Relaxed structures from a DFT study of an N vacancy near the interface of Si3N4 on the polar faces of GaN

They can include metastable forms and reference structures, such as a clean host or a free molecule. Learned potentials proposed many of the starting structures, and made any amorphous part.

A periodic cell (Ga75H21N145Si50, net moment 1 μB), relaxed in r2SCAN:
291
Lattice="11.4786 0 0 -0.4415 11.4701 0 -0.2932 -0.2245 23.9293" pbc="T T T"
H 7.194 10.327 0.045
N 10.17 1.228 0.458
N 0.03 6.613 0.555
N 9.181 4.396 0.696
N 1.694 0.434 0.842
N 7 1.966 0.804
N 3.845 2.72 0.846
N 0.765 3.56 0.842
N 6.131 4.985 0.767
N 2.171 8.857 0.834
N 10.544 9.632 0.783
N 4.316 11.105 0.823
N 3.057 5.779 0.864
N 8.305 7.355 0.93
N 5.265 8.083 0.898
N 7.419 10.409 1.026
Ga 8.746 2.496 1.259
Ga 10.136 7.836 1.347
Ga 9.238 10.97 1.315
Ga 0.408 1.676 1.366
Ga 5.698 3.175 1.411
Ga 10.951 4.867 1.424
Ga 4.751 6.266 1.414
Ga 1.782 7.029 1.363
Ga 0.845 10.184 1.384
Ga 6.538 0.283 1.48
Ga 3.374 0.912 1.465
Ga 2.584 4.089 1.464
Ga 7.847 5.561 1.459
Ga 3.917 9.341 1.499
Ga 7.001 8.616 1.559
N 0.356 1.745 3.339
N 8.797 2.508 3.275
N 10.966 4.833 3.343
N 1.689 7.093 3.35
N 10.105 7.849 3.309
N 9.222 10.941 3.296
N 6.536 0.205 3.422
N 3.472 0.957 3.412
N 5.655 3.267 3.37
N 2.568 4.008 3.407
N 7.874 5.553 3.379
N 4.813 6.322 3.383
N 3.907 9.368 3.416
N 0.815 10.128 3.358
N 7.002 8.616 3.463
Ga 1.679 0.455 3.987
Ga 10.092 1.241 3.99
Ga 7.014 2.008 3.966
Ga 3.9 2.744 4.027
Ga 0.802 3.513 3.998
Ga 9.208 4.273 3.983
Ga 6.102 5.037 4.018
Ga 3.021 5.812 3.979
Ga -0.055 6.604 4.015
Ga 8.351 7.337 4.013
Ga 2.118 8.864 4.018
Ga 10.531 9.649 3.969
Ga 7.46 10.43 4.006
Ga 5.229 8.088 4.053
Ga 4.34 11.163 4.055
N 7.004 2.002 5.933
N 9.207 4.284 5.933
N 3.016 5.813 5.943
N 10.525 9.652 5.928
N 1.682 0.466 5.956
N 10.092 1.234 5.953
N 3.898 2.755 5.976
N 0.804 3.518 5.953
N 6.113 5.043 5.959
N -0.075 6.587 5.963
N 8.338 7.348 5.952
N 5.224 8.103 5.985
N 2.124 8.88 5.965
N 7.456 10.421 5.956
N 4.338 11.168 5.996
Ga 6.559 0.218 6.582
Ga 3.439 0.977 6.611
Ga 0.378 1.741 6.625
Ga 8.762 2.503 6.583
Ga 5.668 3.258 6.59
Ga 2.569 4.034 6.597
Ga 10.97 4.791 6.591
Ga 7.88 5.562 6.569
Ga 4.779 6.307 6.59
Ga 1.704 7.09 6.587
Ga 10.094 7.886 6.595
Ga 7.003 8.63 6.565
Ga 3.89 9.377 6.598
Ga 0.803 10.16 6.61
Ga 9.219 10.921 6.601
N 6.549 0.209 8.539
N 8.756 2.511 8.532
N 5.657 3.259 8.54
N 10.973 4.788 8.542
N 7.871 5.579 8.511
N 4.781 6.301 8.534
N 1.699 7.09 8.528
N 10.089 7.917 8.545
N 6.995 8.635 8.508
N 3.887 9.365 8.535
N 3.439 0.982 8.563
N 0.388 1.741 8.599
N 2.565 4.033 8.554
N 0.808 10.164 8.576
N 9.222 10.926 8.558
Ga 9.187 4.308 9.145
Ga -0.083 6.602 9.117
Ga 8.322 7.366 9.133
Ga 5.232 8.091 9.117
Ga 7.451 10.41 9.148
Ga 4.317 11.156 9.136
Ga 10.083 1.245 9.191
Ga 6.988 1.998 9.164
Ga 3.886 2.766 9.205
Ga 0.824 3.528 9.248
Ga 6.115 5.038 9.164
Ga 3.011 5.812 9.19
Ga 2.12 8.869 9.192
Ga 1.705 0.451 9.279
Ga 10.544 9.687 9.277
N -0.124 6.628 11.026
N 10.064 1.267 11.13
N 6.981 1.984 11.119
N 9.159 4.345 11.078
N 6.119 5.02 11.117
N 3.009 5.823 11.134
N 8.313 7.396 11.068
N 5.255 8.066 11.054
N 2.13 8.839 11.132
N 7.453 10.41 11.107
N 4.29 11.116 11.067
N 3.881 2.778 11.158
N 1.729 0.435 11.268
N 0.817 3.546 11.252
N 10.557 9.743 11.302
Ga 6.497 0.177 11.631
Ga 8.751 2.561 11.721
Ga 10.925 4.869 11.668
Ga 7.843 5.642 11.744
Ga 4.791 6.298 11.733
Ga 1.621 7.048 11.727
Ga 10.073 7.913 11.748
Ga 6.98 8.629 11.664
Ga 3.921 9.31 11.676
Ga 3.511 0.978 11.819
Ga 5.658 3.243 11.754
Ga 9.154 11.014 11.844
Ga 0.357 1.719 11.851
Ga 2.6 4.081 11.928
Ga 0.93 10.1 12.018
H 3.968 1.103 13.396
H 0.208 1.474 13.382
N 6.29 -0.039 13.483
N 8.818 2.894 13.595
N 10.682 5.172 13.593
N 5.051 6.205 13.644
N 1.276 7.072 13.599
N 9.941 7.843 13.65
N 4.011 8.779 13.592
N 8.007 5.842 13.687
N 6.968 8.617 13.695
N 5.603 3.157 13.786
N 2.97 4.317 13.797
N 1.538 9.739 13.909
N 8.578 11.335 13.87
H 6.573 3.386 14.031
H -0.119 4.51 14.011
Si 9.04 4.553 14.117
H 4.059 9.697 14.052
Si 8.371 7.481 14.23
Si 4.582 4.688 14.346
Si -0.285 6.814 14.252
Si 5.291 7.745 14.326
Si 2.345 8.209 14.325
Si 7.026 10.454 14.252
Si 5.65 1.275 14.446
H 0.423 2.598 14.408
H 9.347 10.901 14.427
Si 8.756 1.579 14.733
N 0.528 3.339 15.106
Si 2.149 3.875 15.24
Si 0.963 10.437 15.301
N 7.176 1.51 15.431
N 1.598 0.657 15.534
N 2.945 7.619 15.727
N 10.732 10.527 15.714
N 4.785 0.51 15.81
N 3.328 2.703 15.804
N 9.169 4.267 15.772
N 10.107 1.72 15.869
N 8.389 7.895 15.925
N -0.433 6.767 16.01
N 5.541 7.97 16.013
N 6.847 10.377 15.951
Si 10.591 3.371 16.147
N 4.744 4.783 16.079
Si 3.11 1.112 16.232
Si -0.061 0.692 16.277
H 9.085 5.058 16.399
N 1.915 5.155 16.416
Si 6.978 8.746 16.532
Si 6.508 0.424 16.625
Si 4.508 3.271 16.921
Si 9.776 7.588 16.924
Si 4.03 7.955 16.919
N 1.356 9.732 16.897
Si 0.481 5.72 17.146
Si 3.442 5.361 17.162
Si -0.268 10.09 17.332
N 11.043 4.159 17.584
N 5.712 2.215 17.656
H 6.578 2.764 17.666
H 6.79 6.072 17.846
N 2.751 1.301 17.909
N -0.066 0.241 18.018
N 10.305 8.883 18.003
Si 2.67 9.486 18.009
N 9.383 6.409 18.094
N 4.011 6.641 18.098
N 3.527 3.952 18.168
N 7.066 8.848 18.216
N 7.116 0.294 18.289
H 2.463 0.467 18.406
N 0.606 6.705 18.602
H 8.734 2.036 18.758
Si 7.912 5.978 18.797
Si 2.705 2.686 18.916
Si 10.054 3.843 19.026
Si 7.448 10.383 18.968
N 9.679 2.157 19.11
Si 5.95 1.233 19.236
N 8.327 4.391 19.314
Si 10.433 0.649 19.422
Si 10.563 6.471 19.371
N 2.069 8.824 19.558
N 9.046 10.647 19.581
Si 6.507 8.142 19.739
Si 10.153 9.266 19.716
Si 4.244 6.264 19.8
N 1.319 2.985 19.944
N 5.027 -0.1 19.984
Si 1.582 7.219 19.993
N 3.817 2.269 20.143
N 10.913 4.925 20.065
N 5.419 4.903 20.164
N 2.555 5.811 20.297
N 7.497 6.858 20.252
N 9.918 7.724 20.343
N 4.886 7.942 20.256
N 6.391 2.493 20.368
N 6.669 9.763 20.376
Si 7.106 4.052 20.453
N 2.17 0.282 20.554
Si 1.119 4.609 20.601
Si 3.803 0.711 20.826
Si 4.877 3.375 20.756
N -0.047 9.86 20.771
Si 1.701 10.036 20.751
Si 4.805 9.714 20.879
Si 1.16 1.582 21.062
N 11.021 0.934 21.156
H -0.423 10.699 21.226
Si 8.704 7.343 21.486
N 0.701 7.322 21.614
H 0.176 8.198 21.582
N 3.173 9.885 21.781
Si 7.297 10.076 21.967
N 8.388 0.27 22.178
N 7.36 4.299 22.185
N 0.763 4.796 22.315
N 4.514 3.647 22.416
N 9.543 5.994 22.377
N 8.226 8.713 22.351
N 4.125 0.947 22.495
Si 9.827 1.248 22.509
N 1.695 2.293 22.545
N 10.118 3.015 22.536
N 5.565 10.137 22.466
H 7.601 0.793 22.582
H 5.499 6.126 22.566
Si -0.168 6.202 22.665
Si 8.968 4.375 22.849
Si 5.784 4.728 22.948
Si 0.385 3.331 23.049
Si 4.088 10.841 23.013
Si 3.441 2.407 23.053
H 1.942 8.629 23.742
H 10.181 9.389 23.691
H 7.959 7.294 23.849
H 5.008 7.917 23.807

A periodic cell (Ga75H21N145Si50, charge +1), relaxed in r2SCAN:
291
Lattice="11.4786 0 0 -0.4415 11.4701 0 -0.2932 -0.2245 23.9293" pbc="T T T"
H 7.273 10.282 0.029
N 10.181 1.226 0.449
N 0.057 6.625 0.519
N 9.204 4.399 0.686
N 1.706 0.429 0.834
N 7.01 1.958 0.79
N 3.853 2.709 0.849
N 0.783 3.569 0.832
N 6.154 4.971 0.781
N 3.077 5.772 0.842
N 2.187 8.854 0.833
N 10.56 9.633 0.782
N 4.325 11.071 0.803
N 8.323 7.349 0.93
N 5.285 8.07 0.899
N 7.439 10.396 1.017
Ga 8.753 2.491 1.263
Ga 10.154 7.838 1.346
Ga 9.253 10.967 1.328
Ga 0.425 1.674 1.366
Ga 5.709 3.158 1.424
Ga 10.97 4.87 1.422
Ga 4.766 6.256 1.423
Ga 1.806 7.025 1.363
Ga 0.861 10.182 1.393
Ga 6.554 0.267 1.46
Ga 3.389 0.894 1.467
Ga 2.605 4.087 1.471
Ga 7.868 5.556 1.473
Ga 3.935 9.323 1.511
Ga 7.018 8.608 1.57
N 0.372 1.743 3.336
N 8.81 2.505 3.271
N 10.983 4.834 3.336
N 1.708 7.089 3.343
N 10.124 7.847 3.304
N 9.237 10.939 3.3
N 6.549 0.198 3.406
N 3.488 0.948 3.409
N 5.669 3.258 3.374
N 2.585 4.006 3.407
N 7.891 5.549 3.386
N 4.827 6.315 3.385
N 3.924 9.361 3.422
N 0.831 10.125 3.361
N 7.018 8.612 3.469
Ga 1.696 0.452 3.996
Ga 10.108 1.239 3.995
Ga 7.027 1.997 3.971
Ga 3.914 2.735 4.034
Ga 0.818 3.511 4.001
Ga 9.227 4.268 3.987
Ga 6.115 5.029 4.025
Ga 3.037 5.808 3.991
Ga -0.036 6.603 4.016
Ga 8.37 7.336 4.02
Ga 2.134 8.861 4.025
Ga 10.547 9.648 3.978
Ga 7.472 10.428 4.012
Ga 5.244 8.081 4.065
Ga 4.358 11.159 4.062
N 7.019 1.995 5.937
N 9.228 4.279 5.935
N 3.031 5.811 5.949
N 10.541 9.653 5.934
N 1.698 0.465 5.964
N 10.105 1.23 5.955
N 3.911 2.75 5.98
N 0.82 3.517 5.954
N 6.125 5.038 5.963
N -0.054 6.587 5.96
N 8.357 7.349 5.957
N 5.238 8.1 5.994
N 2.139 8.88 5.969
N 7.466 10.422 5.959
N 4.353 11.168 6.001
Ga 6.57 0.215 6.599
Ga 3.456 0.975 6.627
Ga 0.39 1.739 6.628
Ga 8.776 2.498 6.59
Ga 5.681 3.25 6.597
Ga 2.586 4.03 6.603
Ga 10.992 4.795 6.594
Ga 7.896 5.558 6.561
Ga 4.793 6.305 6.601
Ga 1.722 7.091 6.595
Ga 10.117 7.884 6.6
Ga 7.017 8.632 6.573
Ga 3.904 9.379 6.609
Ga 0.82 10.158 6.621
Ga 9.229 10.918 6.609
N 8.769 2.506 8.541
N 5.669 3.249 8.548
N 11 4.802 8.546
N 7.888 5.575 8.496
N 4.791 6.299 8.547
N 1.724 7.098 8.535
N 10.12 7.915 8.548
N 7.008 8.64 8.514
N 3.898 9.372 8.546
N 6.555 0.208 8.558
N 3.452 0.986 8.583
N 0.397 1.741 8.599
N 2.582 4.03 8.56
N 0.827 10.161 8.591
N 9.227 10.921 8.568
Ga 9.212 4.312 9.126
Ga 6.137 5.031 9.149
Ga -0.046 6.612 9.139
Ga 8.344 7.365 9.11
Ga 5.242 8.098 9.122
Ga 10.098 1.238 9.198
Ga 7 1.993 9.182
Ga 3.897 2.769 9.23
Ga 0.841 3.526 9.247
Ga 3.014 5.809 9.2
Ga 2.142 8.869 9.215
Ga 7.453 10.413 9.176
Ga 4.324 11.158 9.171
Ga 1.713 0.456 9.285
Ga 10.557 9.691 9.278
N 8.351 7.392 11.024
N 10.076 1.253 11.142
N 9.198 4.355 11.052
N 6.146 5.007 11.102
N -0.057 6.65 11.062
N 5.254 8.068 11.054
N 7.437 10.418 11.145
N 4.28 11.119 11.107
N 6.995 1.985 11.151
N 3.887 2.791 11.196
N 0.83 3.545 11.246
N 3 5.813 11.151
N 2.155 8.841 11.173
N 1.719 0.445 11.267
N 10.568 9.755 11.314
Ga 10.96 4.88 11.647
Ga 6.481 0.179 11.699
Ga 8.781 2.573 11.687
Ga 7.875 5.643 11.708
Ga 4.796 6.277 11.668
Ga 10.092 7.916 11.72
Ga 7.007 8.61 11.669
Ga 3.942 9.306 11.727
Ga 5.671 3.243 11.757
Ga 1.676 7.067 11.814
Ga 3.488 0.984 11.873
Ga 0.359 1.729 11.867
Ga 9.138 11.006 11.856
Ga 2.587 4.08 11.963
Ga 0.95 10.118 11.997
H 3.71 1.149 13.443
H 0.245 1.59 13.414
N 6.114 0.053 13.532
N 8.968 2.941 13.539
N 10.788 5.211 13.584
N 8.08 5.791 13.632
N 5 6.136 13.565
N 9.989 7.842 13.619
N 7 8.318 13.561
N 4.1 8.7 13.705
N 1.403 7.131 13.76
N 9.03 -0.03 13.946
N 5.57 3.179 13.882
N 2.895 4.363 13.876
N 1.662 9.818 13.945
H -0.01 4.562 14
H 6.535 3.467 14.092
Si 9.143 4.57 14.064
Si 8.395 7.444 14.143
Si 5.528 7.64 14.142
H 4.286 9.637 14.095
Si -0.237 6.856 14.247
Si 4.532 4.69 14.328
H 0.535 2.764 14.496
Si 2.447 8.317 14.459
H 9.329 10.93 14.473
Si 5.657 1.388 14.567
Si 6.944 11.174 14.615
Si 8.867 1.696 14.699
N 0.575 3.473 15.237
Si 1.012 10.601 15.247
N 7.291 1.38 15.285
Si 2.179 4.037 15.409
N 1.595 0.821 15.526
N 9.166 4.289 15.727
N 10.788 10.619 15.669
N 8.416 7.923 15.845
N 4.663 0.558 15.855
N 10.143 1.801 15.894
N 3.366 2.882 15.941
N 5.708 7.552 15.868
N 6.462 10.152 15.887
N 4.672 5.041 16.049
N 11.002 6.794 15.988
N 3.009 7.881 16.143
Si 10.585 3.438 16.168
Si -0.043 0.775 16.275
Si 3.079 1.271 16.273
H 8.993 5.072 16.342
Si 6.936 8.586 16.435
Si 4.382 6.739 16.52
N 1.861 5.257 16.728
N 1.423 9.888 16.834
Si 9.735 7.625 16.878
Si 5.159 10.885 16.883
H 6.367 2.198 17.035
Si 4.489 3.574 17.04
Si 0.302 5.775 17.162
Si -0.231 10.14 17.278
Si 2.786 9.084 17.464
N 10.942 4.217 17.619
N 5.659 2.5 17.71
N 2.693 1.241 17.943
H 6.723 6.048 17.862
N 10.307 8.926 17.903
N -0.055 0.274 18.001
N 6.828 0.165 18.127
N 9.308 6.46 18.072
N 7.041 8.817 18.139
H 2.126 0.461 18.237
Si 2.762 5.354 18.199
N 4.049 6.506 18.193
N 3.45 3.869 18.357
H 8.739 2.021 18.609
N 0.443 6.799 18.572
Si 7.864 5.971 18.787
Si 7.365 10.419 18.845
Si 2.647 2.547 19.014
Si 9.957 3.842 19.019
Si 5.893 1.314 19.102
N 9.622 2.149 19.101
N 8.277 4.392 19.296
N 2.22 8.788 19.27
Si 10.407 0.655 19.402
Si 10.453 6.5 19.381
N 8.988 10.674 19.467
Si 10.109 9.289 19.593
Si 6.571 8.19 19.711
Si 4.573 6.338 19.826
N 4.986 -0.056 19.931
N 1.208 2.919 19.941
N 2.326 5.706 19.918
Si 1.504 7.284 19.866
N 10.801 4.938 20.054
N 3.758 2.26 20.248
N 5.462 4.884 20.206
N 7.485 6.863 20.24
N 9.867 7.787 20.326
N 4.962 7.963 20.271
N 6.673 9.812 20.312
N 6.363 2.457 20.368
N 2.158 0.279 20.521
Si 7.121 3.984 20.466
N 0.028 9.838 20.497
Si 1.778 10.025 20.502
Si 0.939 4.532 20.559
Si 4.871 3.346 20.781
Si 4.83 9.799 20.807
Si 3.788 0.678 20.857
Si 1.121 1.526 21.088
H -0.327 10.617 21.072
N 10.99 0.87 21.152
N 0.736 7.331 21.521
Si 8.684 7.373 21.49
H 0.242 8.227 21.521
N 3.186 9.887 21.638
Si 7.282 10.115 21.929
N 8.371 0.291 22.167
N 7.384 4.266 22.182
N 0.761 4.799 22.268
N 8.187 8.742 22.328
N 4.528 3.636 22.434
N 9.55 6.02 22.356
N 5.557 10.156 22.409
N 4.097 0.912 22.52
Si 9.819 1.236 22.517
N 1.686 2.277 22.539
N 10.14 3.014 22.514
H 7.581 0.815 22.567
H 5.542 6.099 22.576
Si -0.154 6.22 22.639
Si 8.99 4.377 22.847
Si 0.396 3.33 23.047
Si 5.811 4.7 22.974
Si 4.079 10.809 22.994
Si 3.439 2.389 23.061
H 1.956 8.636 23.742
H 10.201 9.403 23.69
H 5.029 7.902 23.809
H 7.964 7.275 23.851

A periodic cell (Ga75H21N145Si50, charge +1), relaxed in r2SCAN:
291
Lattice="11.4786 0 0 -0.4415 11.4701 0 -0.2932 -0.2245 23.9293" pbc="T T T"
H 7.212 10.299 0.036
N 10.167 1.216 0.458
N 0.032 6.603 0.55
N 9.183 4.386 0.694
N 1.691 0.419 0.841
N 6.998 1.95 0.796
N 3.848 2.698 0.843
N 0.769 3.546 0.84
N 6.13 4.967 0.768
N 2.169 8.842 0.835
N 10.542 9.619 0.784
N 4.308 11.08 0.803
N 3.059 5.763 0.86
N 8.305 7.342 0.927
N 5.266 8.066 0.899
N 7.418 10.393 1.02
Ga 8.741 2.485 1.262
Ga 10.135 7.824 1.348
Ga 9.236 10.955 1.319
Ga 0.408 1.662 1.369
Ga 5.698 3.157 1.416
Ga 10.954 4.854 1.424
Ga 4.75 6.251 1.418
Ga 1.784 7.014 1.366
Ga 0.843 10.17 1.387
Ga 6.534 0.265 1.468
Ga 3.373 0.889 1.466
Ga 2.588 4.073 1.465
Ga 7.847 5.549 1.461
Ga 3.916 9.322 1.501
Ga 7 8.601 1.563
N 0.356 1.733 3.342
N 8.795 2.497 3.274
N 10.966 4.823 3.342
N 10.105 7.838 3.31
N 9.219 10.929 3.297
N 6.532 0.192 3.414
N 3.472 0.942 3.413
N 5.654 3.254 3.372
N 2.57 3.995 3.408
N 7.873 5.543 3.38
N 4.812 6.31 3.385
N 1.69 7.081 3.35
N 3.907 9.357 3.418
N 0.813 10.116 3.362
N 7.001 8.605 3.465
Ga 1.679 0.442 3.989
Ga 10.09 1.229 3.989
Ga 7.012 1.992 3.965
Ga 3.899 2.73 4.029
Ga 0.802 3.503 3.997
Ga 9.209 4.263 3.982
Ga 6.101 5.026 4.019
Ga 3.022 5.801 3.982
Ga -0.054 6.594 4.015
Ga 8.351 7.327 4.016
Ga 2.118 8.853 4.019
Ga 10.529 9.638 3.972
Ga 7.457 10.419 4.007
Ga 5.228 8.076 4.057
Ga 4.341 11.15 4.059
N 7.003 1.99 5.934
N 9.209 4.277 5.932
N 3.017 5.807 5.947
N 10.523 9.644 5.933
N 1.682 0.456 5.963
N 10.089 1.223 5.953
N 3.896 2.744 5.982
N 0.803 3.512 5.953
N 6.111 5.036 5.961
N -0.073 6.582 5.964
N 8.338 7.342 5.956
N 5.223 8.094 5.99
N 2.123 8.872 5.968
N 7.452 10.412 5.959
N 4.338 11.158 6.004
Ga 6.559 0.208 6.587
Ga 3.44 0.966 6.612
Ga 0.373 1.735 6.614
Ga 8.762 2.497 6.578
Ga 5.67 3.25 6.584
Ga 2.568 4.028 6.593
Ga 10.971 4.789 6.59
Ga 7.88 5.554 6.565
Ga 4.779 6.301 6.596
Ga 1.704 7.084 6.591
Ga 10.095 7.877 6.598
Ga 7 8.622 6.572
Ga 3.888 9.364 6.602
Ga 0.801 10.147 6.61
Ga 9.215 10.912 6.604
N 8.757 2.509 8.528
N 5.661 3.253 8.539
N 10.979 4.795 8.545
N 7.872 5.573 8.505
N 4.78 6.298 8.544
N 1.704 7.092 8.536
N 6.99 8.63 8.517
N 3.883 9.355 8.544
N 6.548 0.2 8.553
N 3.436 0.973 8.581
N 0.38 1.74 8.591
N 2.565 4.032 8.555
N 10.094 7.91 8.55
N 0.805 10.149 8.584
N 9.215 10.919 8.566
Ga 9.192 4.309 9.135
Ga -0.071 6.606 9.134
Ga 8.323 7.36 9.13
Ga 5.23 8.087 9.137
Ga 4.32 11.136 9.13
Ga 1.679 0.444 9.248
Ga 10.077 1.241 9.185
Ga 6.994 1.994 9.159
Ga 3.891 2.772 9.179
Ga 0.822 3.527 9.238
Ga 6.121 5.035 9.158
Ga 3.008 5.813 9.194
Ga 2.122 8.863 9.213
Ga 7.447 10.396 9.168
Ga 10.536 9.68 9.278
N 10.06 1.268 11.126
N 6.992 1.984 11.12
N 9.174 4.351 11.065
N 6.125 5.012 11.115
N 3.003 5.819 11.143
N -0.09 6.644 11.053
N 8.323 7.39 11.05
N 5.239 8.066 11.076
N 7.437 10.4 11.138
N 4.28 11.095 11.087
N 3.887 2.774 11.157
N 0.818 3.546 11.242
N 2.129 8.842 11.17
N 1.693 0.43 11.261
N 10.546 9.749 11.315
Ga 6.498 0.176 11.633
Ga 3.474 0.969 11.636
Ga 8.763 2.575 11.708
Ga 5.675 3.24 11.742
Ga 10.935 4.881 11.657
Ga 7.855 5.641 11.741
Ga 4.789 6.282 11.725
Ga 10.068 7.908 11.746
Ga 6.986 8.605 11.718
Ga 3.913 9.282 11.739
Ga 1.647 7.053 11.791
Ga 9.135 11.021 11.846
Ga 0.336 1.736 11.851
Ga 2.588 4.08 11.916
Ga 0.907 10.096 12.017
H 3.845 1.175 13.435
H 0.213 1.527 13.388
N 6.151 0.081 13.47
N 8.888 2.947 13.578
N 10.741 5.202 13.587
N 5.01 6.153 13.636
N 9.96 7.835 13.647
N 6.954 8.345 13.627
N 8.042 5.801 13.669
N 1.354 7.103 13.702
N 4.018 8.709 13.716
N 5.539 3.103 13.8
N 2.967 4.294 13.784
N 9.05 0.036 13.866
H -0.058 4.542 13.999
N 1.536 9.793 13.953
H 6.519 3.223 14.081
Si 9.102 4.58 14.105
Si 8.363 7.453 14.193
Si 5.451 7.683 14.235
H 4.171 9.63 14.15
Si 5.18 1.263 14.276
Si 4.581 4.66 14.327
Si -0.258 6.837 14.263
H 0.448 2.668 14.429
Si 2.346 8.298 14.439
H 9.302 10.972 14.437
Si 6.983 11.197 14.527
Si 8.889 1.707 14.744
N 0.553 3.418 15.119
Si 2.167 3.925 15.239
Si 0.893 10.538 15.284
N 7.34 1.341 15.399
N 1.542 0.749 15.511
N 10.676 10.615 15.722
N 4.71 0.542 15.815
N 3.318 2.71 15.795
N 9.201 4.309 15.77
N 10.157 1.826 15.912
N 5.604 7.874 15.949
N 8.418 7.91 15.896
N -0.397 6.789 16.02
N 6.759 10.399 15.987
N 4.765 4.766 16.064
N 2.77 8.006 16.095
Si 10.635 3.458 16.167
Si -0.071 0.774 16.308
Si 3.043 1.136 16.253
H 9.065 5.099 16.389
N 1.986 5.235 16.414
Si 6.999 8.763 16.458
Si 6.457 0.545 16.683
Si 4.534 3.249 16.876
Si 9.783 7.599 16.907
N 1.307 9.968 16.935
Si 4.268 7.967 16.996
Si 3.502 5.321 17.2
Si 0.519 5.748 17.153
Si -0.346 10.178 17.344
N 5.769 2.176 17.568
N -0.382 4.195 17.608
H 6.593 2.776 17.702
Si 2.451 8.988 17.655
H 6.817 6.058 17.82
N 2.692 1.283 17.916
N -0.108 0.307 18.034
N 10.313 8.9 17.985
N 9.404 6.421 18.084
N 4.098 6.608 18.102
N 3.578 3.902 18.159
N 7.049 8.846 18.169
N 7.11 0.312 18.319
H 2.259 0.49 18.365
N 0.626 6.723 18.596
Si 7.931 5.986 18.78
H 8.693 2.097 18.906
Si 2.727 2.661 18.928
Si 7.434 10.377 18.942
Si 10.072 3.864 19.04
N 9.675 2.189 19.14
Si 5.941 1.206 19.28
N 8.346 4.407 19.315
Si 10.4 0.668 19.448
Si 10.578 6.484 19.366
N 2.052 8.794 19.42
N 9.035 10.647 19.565
Si 6.516 8.136 19.71
Si 10.145 9.267 19.701
Si 4.28 6.255 19.827
N 5.007 -0.145 19.955
N 1.36 2.985 19.959
Si 1.596 7.216 20.002
N 3.887 2.218 20.096
N 10.944 4.944 20.068
N 5.434 4.886 20.17
N 7.505 6.857 20.231
N 6.418 2.493 20.348
N 2.577 5.811 20.282
N 9.923 7.728 20.336
N 4.901 7.919 20.255
N 6.671 9.749 20.353
N 2.163 0.276 20.508
Si 7.121 4.064 20.454
Si 1.141 4.606 20.613
Si 1.711 10.02 20.644
N -0.027 9.854 20.705
Si 3.797 0.668 20.813
Si 4.899 3.351 20.758
Si 4.801 9.683 20.851
Si 1.159 1.564 21.062
N 11.019 0.917 21.161
H -0.388 10.685 21.191
Si 8.708 7.338 21.479
N 0.716 7.32 21.605
H 0.19 8.196 21.571
N 3.158 9.86 21.708
Si 7.288 10.063 21.952
N 8.38 0.259 22.173
N 7.364 4.295 22.184
N 0.779 4.787 22.319
N 8.223 8.706 22.338
N 4.517 3.614 22.408
N 9.551 5.987 22.366
N 5.548 10.109 22.439
N 4.109 0.913 22.477
Si 9.822 1.236 22.523
N 1.697 2.271 22.542
N 10.124 3.007 22.532
H 7.598 0.776 22.597
H 5.481 6.101 22.563
Si -0.16 6.193 22.666
Si 8.974 4.368 22.852
Si 0.39 3.318 23.05
Si 5.781 4.708 22.953
Si 4.071 10.805 22.992
Si 3.441 2.377 23.055
H 1.935 8.615 23.742
H 10.18 9.379 23.692
H 7.957 7.279 23.846
H 5.01 7.899 23.809
